Relaxed structures from a DFT study of the (102) twin boundary in monoclinic HfO2

They can include metastable forms and reference structures, such as a clean host or a free molecule. Learned potentials proposed many of the starting structures, and made any amorphous part.

One form of the boundary (60 Hf and 120 O atoms), relaxed in r2SCAN:
180
Lattice="5.1817 0 0 0 12.2657 0 0 -4.6226 33.236" pbc="T T T"
O 1.262 5.975 0.222
O 1.329 12.108 0.222
Hf 0.212 1.668 0.429
Hf 2.378 7.801 0.429
O 1.685 3.065 0.59
O 0.906 9.198 0.59
O 3.482 4.581 1.595
O 4.291 10.714 1.595
Hf 2.816 -0.155 1.758
Hf 4.956 5.978 1.758
O 3.927 1.673 1.961
O 3.845 7.806 1.961
O 1.271 1.352 2.42
O 1.319 7.485 2.42
Hf 2.361 3.195 2.605
Hf 0.23 9.327 2.605
O 0.886 4.586 2.783
O 1.705 10.718 2.783
O 3.528 -0.055 3.76
O 4.244 6.078 3.76
Hf 4.983 1.331 3.962
Hf 2.789 7.464 3.962
O 3.868 3.141 4.133
O 3.905 9.273 4.133
O 1.336 2.913 4.607
O 1.255 9.046 4.607
Hf 0.167 4.717 4.827
Hf 2.423 10.85 4.827
O 0.968 -0.031 4.996
O 1.623 6.102 4.996
O 4.248 1.423 5.967
O 3.524 7.556 5.967
Hf 2.855 2.911 6.053
Hf 4.918 9.044 6.053
O 3.739 4.754 6.154
O 4.033 10.886 6.154
Hf 0.22 0.002 7.001
O 1.153 4.401 6.961
Hf 2.371 6.135 7.001
O 1.438 10.534 6.961
O 1.649 1.534 7.066
O 0.941 7.667 7.066
O 3.813 2.963 8.092
O 3.96 9.096 8.092
O 3.922 -0.124 8.596
O 3.851 6.009 8.596
Hf 2.591 1.504 8.854
Hf 5.181 4.235 8.855
Hf 0 7.637 8.854
Hf 2.592 10.368 8.855
O 1.261 -0.125 9.113
O 1.33 6.008 9.113
O 1.367 2.962 9.617
O 1.224 9.094 9.617
O 3.534 1.536 10.641
O 4.238 7.669 10.641
Hf 4.961 0.002 10.705
O 4.03 4.402 10.745
Hf 2.811 6.135 10.705
O 3.742 10.535 10.745
O 1.146 -1.381 11.555
O 1.445 4.752 11.555
O 0.936 1.42 11.743
Hf 2.327 2.909 11.656
O 1.655 7.553 11.743
Hf 0.264 9.042 11.656
O 4.21 -0.027 12.709
O 3.562 6.105 12.709
Hf 2.759 -1.416 12.88
Hf 5.014 4.717 12.88
O 3.845 2.915 13.1
O 3.928 9.048 13.1
O 1.311 3.138 13.578
O 1.28 9.271 13.578
Hf 0.199 1.327 13.747
Hf 2.391 7.46 13.747
O 1.65 -0.062 13.952
O 0.941 6.071 13.952
O 3.487 -1.539 14.921
O 4.285 4.594 14.921
Hf 2.82 3.195 15.102
Hf 4.953 9.328 15.102
O 3.909 1.357 15.285
O 3.864 7.489 15.285
O 1.256 1.666 15.752
O 1.335 7.798 15.752
Hf 2.372 -0.155 15.956
Hf 0.219 5.977 15.956
O 0.906 -1.561 16.124
O 1.684 4.571 16.124
O 3.497 3.072 17.112
O 4.275 9.204 17.112
Hf 4.963 1.666 17.28
Hf 2.81 7.798 17.28
O 3.847 -0.155 17.484
O 3.926 5.977 17.484
O 1.318 0.154 17.951
O 1.273 6.286 17.951
Hf 0.229 -1.685 18.134
Hf 2.362 4.448 18.134
O 0.896 3.049 18.315
O 1.694 9.182 18.315
O 4.24 1.572 19.284
O 3.532 7.705 19.284
Hf 2.79 0.183 19.489
Hf 4.982 6.316 19.489
O 3.902 -1.628 19.658
O 3.871 4.505 19.658
O 1.254 -1.405 20.136
O 1.337 4.728 20.136
Hf 0.168 2.926 20.355
Hf 2.423 9.059 20.355
O 1.619 1.538 20.527
O 0.972 7.67 20.527
O 3.527 0.09 21.493
O 4.246 6.223 21.493
Hf 4.918 -1.399 21.58
Hf 2.855 4.734 21.58
O 3.737 2.891 21.681
O 4.035 9.024 21.681
O 1.44 -2.892 22.491
Hf 2.371 1.508 22.531
O 1.151 3.241 22.491
Hf 0.22 7.641 22.531
O 0.943 -0.026 22.595
O 1.648 6.107 22.595
O 3.958 -1.451 23.619
O 3.815 4.681 23.619
O 3.852 1.635 24.123
O 3.92 7.768 24.123
Hf 2.59 -2.725 24.381
Hf 0 0.006 24.382
Hf 0.001 3.408 24.381
Hf 2.591 6.139 24.382
O 1.331 1.634 24.64
O 1.26 7.767 24.64
O 1.222 -1.453 25.144
O 1.369 4.68 25.144
O 4.24 -0.024 26.17
Hf 2.811 1.508 26.235
O 3.532 6.109 26.17
Hf 4.962 7.641 26.235
O 3.744 -2.891 26.275
O 4.029 3.242 26.275
O 1.149 -3.243 27.082
O 1.442 2.89 27.082
Hf 0.264 -1.401 27.183
Hf 2.327 4.732 27.183
O 1.657 0.087 27.269
O 0.934 6.22 27.269
O 3.559 1.541 28.24
O 4.214 7.674 28.24
Hf 2.758 -3.207 28.408
Hf 5.014 2.926 28.408
O 3.927 -1.403 28.629
O 3.846 4.73 28.629
O 1.277 -1.63 29.103
O 1.314 4.502 29.103
Hf 2.392 0.179 29.274
Hf 0.198 6.312 29.274
O 0.937 1.565 29.476
O 1.654 7.698 29.476
O 3.476 -3.075 30.453
O 4.296 3.057 30.453
Hf 4.951 -1.684 30.631
Hf 2.821 4.448 30.631
O 3.862 0.158 30.816
O 3.91 6.291 30.816
O 1.337 -0.163 31.275
O 1.254 5.97 31.275
Hf 0.225 1.665 31.478
Hf 2.365 7.798 31.478
O 0.891 -3.071 31.641
O 1.7 3.062 31.641
O 4.276 -1.555 32.646
O 3.497 4.578 32.646
Hf 2.803 -0.158 32.806
Hf 4.969 5.975 32.806
O 3.852 -4.465 33.014
O 3.92 1.668 33.014
